Relaxed surfaces of Ba6La3Ta3Cu6O25 (Pmm2)

Miller indices refer to the conventional cell with roughly a = 12.0 Å, b = 4.0 Å, c = 12.0 Å. A slab's termination, or an adsorbate's site, needn't be the most stable one. Unless it was free, the lattice is the bulk crystal's, which may come from another functional.

A (001) slab (12 Ba, 12 Cu, 6 La, 50 O and 6 Ta atoms), relaxed in r2SCAN with the first 36 atoms held:
86
Lattice="7.8971 0 0 -3.9485 11.9088 0 0 0 28.0025" pbc="T T F"
La 1.974 2.184 11.601
La 5.923 2.184 11.601
La -1.974 9.725 11.601
La 1.974 9.725 11.601
O 0 4.284 11.763
O 3.949 4.284 11.763
O 0 7.625 11.763
O 3.949 7.625 11.763
O 1.974 0 13.101
O 5.923 0 13.101
Cu 0 0 13.202
Cu 3.949 0 13.202
O 0 1.851 13.163
O 3.949 1.851 13.163
O 0 10.058 13.163
O 3.949 10.058 13.163
O 1.974 4.177 13.472
O 5.923 4.177 13.472
O -1.974 7.732 13.472
O 1.974 7.732 13.472
Cu 0 4.06 13.6
Cu 3.949 4.06 13.6
Cu 0 7.849 13.6
Cu 3.949 7.849 13.6
Ba 1.974 1.92 15.247
Ba 5.923 1.92 15.247
Ba -1.974 9.989 15.247
Ba 1.974 9.989 15.247
Ba -1.974 5.954 15.496
Ba 1.974 5.954 15.496
O 0 3.985 15.573
O 3.949 3.985 15.573
O 0 7.924 15.573
O 3.949 7.924 15.573
O 0 0 15.678
O 3.949 0 15.678
Ba 5.923 1.908 8.221
Ba -1.974 10.001 8.221
O 5.923 3.888 9.649
O -1.974 8.021 9.649
Cu 0.061 4.027 9.703
Cu 3.887 4.027 9.703
O 0.003 5.954 9.692
O 3.945 5.955 9.692
Cu 0.061 7.882 9.703
Cu 3.887 7.882 9.703
O -0.075 1.939 9.914
O 4.023 1.939 9.914
O 1.974 3.929 9.857
O 1.974 7.98 9.857
O -0.075 9.97 9.914
O 4.023 9.97 9.914
Cu 0 0 9.973
Cu 3.949 0 9.973
O 5.923 0.065 10.059
O -1.974 11.844 10.059
La -1.974 5.954 11.247
La 1.974 5.954 11.327
O 5.923 0.133 17.596
O 0.253 1.998 17.599
O 3.695 1.998 17.598
Ta -0.003 3.91 17.641
Ta 3.952 3.91 17.641
O 5.923 3.869 17.586
O 1.974 4.17 17.561
O -0.148 5.954 17.562
O 4.097 5.954 17.562
O 1.974 7.739 17.561
O -1.974 8.04 17.586
Ta -0.003 7.998 17.641
Ta 3.951 7.998 17.641
O 0.253 9.911 17.598
O 3.696 9.911 17.599
O -1.974 11.776 17.596
Ta 0 0 17.651
Ta 3.949 0 17.65
O 0.088 4.092 19.537
O 3.86 4.092 19.537
O 0.088 7.817 19.537
O 3.86 7.817 19.537
O 0 0 19.569
O 3.949 0 19.569
Ba -1.974 5.954 19.658
Ba 1.974 5.954 19.651
Ba 1.975 1.702 19.811
Ba 1.974 10.207 19.811

A (001) slab (12 Ba, 12 Cu, 6 La, 50 O and 6 Ta atoms), relaxed in r2SCAN with the first 36 atoms held:
86
Lattice="7.8971 0 0 -3.9485 11.9088 0 0 0 28.1469" pbc="T T F"
La 1.974 2.184 11.745
La 5.923 2.184 11.745
La -1.974 9.725 11.745
La 1.974 9.725 11.745
O 0 4.284 11.908
O 3.949 4.284 11.908
O 0 7.625 11.908
O 3.949 7.625 11.908
O 1.974 0 13.246
O 5.923 0 13.246
Cu 0 0 13.347
Cu 3.949 0 13.347
O 0 1.851 13.307
O 3.949 1.851 13.307
O 0 10.058 13.307
O 3.949 10.058 13.307
O 1.974 4.177 13.616
O 5.923 4.177 13.616
O -1.974 7.732 13.616
O 1.974 7.732 13.616
Cu 0 4.06 13.745
Cu 3.949 4.06 13.745
Cu 0 7.849 13.745
Cu 3.949 7.849 13.745
Ba 1.974 1.92 15.391
Ba 5.923 1.92 15.391
Ba -1.974 9.989 15.391
Ba 1.974 9.989 15.391
Ba -1.974 5.954 15.64
Ba 1.974 5.954 15.64
O 0 3.985 15.718
O 3.949 3.985 15.718
O 0 7.924 15.718
O 3.949 7.924 15.718
O 0 0 15.822
O 3.949 0 15.822
Ba -1.974 5.954 8.137
Ba 1.974 5.954 8.137
O 0 5.954 9.569
O 3.949 5.954 9.569
Cu 0 3.846 9.84
Cu 3.949 3.846 9.84
O 1.974 4.062 9.808
O 5.923 4.062 9.808
O -1.974 7.846 9.808
O 1.974 7.846 9.808
Cu 0 8.062 9.84
Cu 3.949 8.062 9.84
Cu 0 0 10.127
Cu 3.949 0 10.127
O 0 1.908 10.272
O 3.949 1.908 10.272
O 0 10.001 10.272
O 3.949 10.001 10.272
O 1.974 0 10.436
O 5.923 0 10.436
La -1.974 5.954 11.647
La 1.974 5.954 11.647
Ta 0 0 17.743
Ta 3.949 0 17.743
O 0 1.966 17.708
O 3.949 1.966 17.708
O 1.974 3.871 17.699
O 5.923 3.871 17.699
O 0 5.954 17.707
O 3.949 5.954 17.707
O -1.974 8.038 17.699
O 1.974 8.038 17.699
O 0 9.943 17.708
O 3.949 9.943 17.708
O 1.974 0 17.832
O 5.923 0 17.832
Ta 0 4.005 17.823
Ta 3.949 4.004 17.823
Ta 0 7.904 17.823
Ta 3.949 7.904 17.823
O 0 3.727 19.667
O 3.949 3.727 19.667
O 0 8.182 19.667
O 3.949 8.182 19.667
O 0 0 19.774
O 3.949 0 19.774
Ba 1.974 2.041 19.845
Ba 5.923 2.041 19.845
Ba -1.974 9.868 19.845
Ba 1.974 9.868 19.845

A (100) slab (12 Ba, 12 Cu, 6 La, 50 O and 6 Ta atoms), relaxed in r2SCAN with the first 42 atoms held:
86
Lattice="7.8971 0 0 0 12.2025 0 0 0 27.6386" pbc="T T F"
Cu 0 8.139 11.688
Cu 3.949 8.139 11.688
O 0 1.876 11.828
O 3.949 1.876 11.828
Cu 0 4.267 11.759
O 1.974 4.3 11.772
Cu 3.949 4.267 11.759
O 5.923 4.3 11.772
O 0 10.112 11.764
O 3.949 10.112 11.764
O 1.974 12.107 11.769
O 5.923 12.107 11.769
Ta 0 12.17 11.813
Ta 3.949 12.17 11.813
La 1.974 6.14 13.565
La 5.923 6.14 13.565
Ba 1.974 2.439 13.83
Ba 5.923 2.439 13.83
O 0 4.499 13.783
O 3.949 4.499 13.783
Ba 1.974 9.786 13.828
Ba 5.923 9.786 13.828
O 0 12.105 13.759
O 3.949 12.105 13.759
O 0 7.702 13.898
O 3.949 7.702 13.898
O 0 1.92 15.749
O 3.949 1.92 15.749
Cu 0 4.48 15.749
Cu 3.949 4.48 15.749
O 1.974 4.601 15.749
O 5.923 4.601 15.749
O 1.974 7.64 15.749
O 5.923 7.64 15.749
Cu 0 7.741 15.749
Cu 3.949 7.741 15.749
O 0 10.217 15.749
O 3.949 10.217 15.749
Ta 0 12.167 15.749
O 1.974 12.175 15.749
Ta 3.949 12.167 15.749
O 5.923 12.175 15.749
Cu 0 8.072 7.817
Cu 3.949 8.072 7.817
O 1.974 8.421 7.949
O 5.923 8.421 7.949
O 0 6.454 8.613
O 3.949 6.454 8.614
La 1.974 6.039 9.824
La 5.923 6.039 9.824
Ba 1.974 10.228 9.751
Ba 5.923 10.228 9.751
O 0 12.146 9.847
O 3.949 12.146 9.847
Ba 1.974 2.238 9.933
Ba 5.923 2.238 9.933
O 0 4.057 9.867
O 3.949 4.057 9.867
O 1.974 8.036 11.493
O 5.923 8.036 11.493
O 0 6.279 11.62
O 3.949 6.279 11.62
O 0 4.505 17.604
O 3.949 4.505 17.604
O 0 7.585 17.646
O 3.949 7.585 17.646
Ba 1.974 2.376 17.743
Ba 5.923 2.376 17.743
O 0 0.078 17.76
O 3.949 0.078 17.761
La 1.974 6.019 17.751
La 5.923 6.019 17.751
Ba 1.974 9.721 17.9
Ba 5.923 9.721 17.9
Ta 0 0.066 19.635
Ta 3.949 0.067 19.635
O 1.974 4.42 19.617
O 5.923 4.42 19.617
O 0 2.069 19.659
O 3.949 2.069 19.659
Cu 0 3.957 19.74
Cu 3.949 3.958 19.74
O 0 10.416 19.654
O 3.949 10.416 19.654
O 1.974 0.138 19.91
O 5.923 0.138 19.91
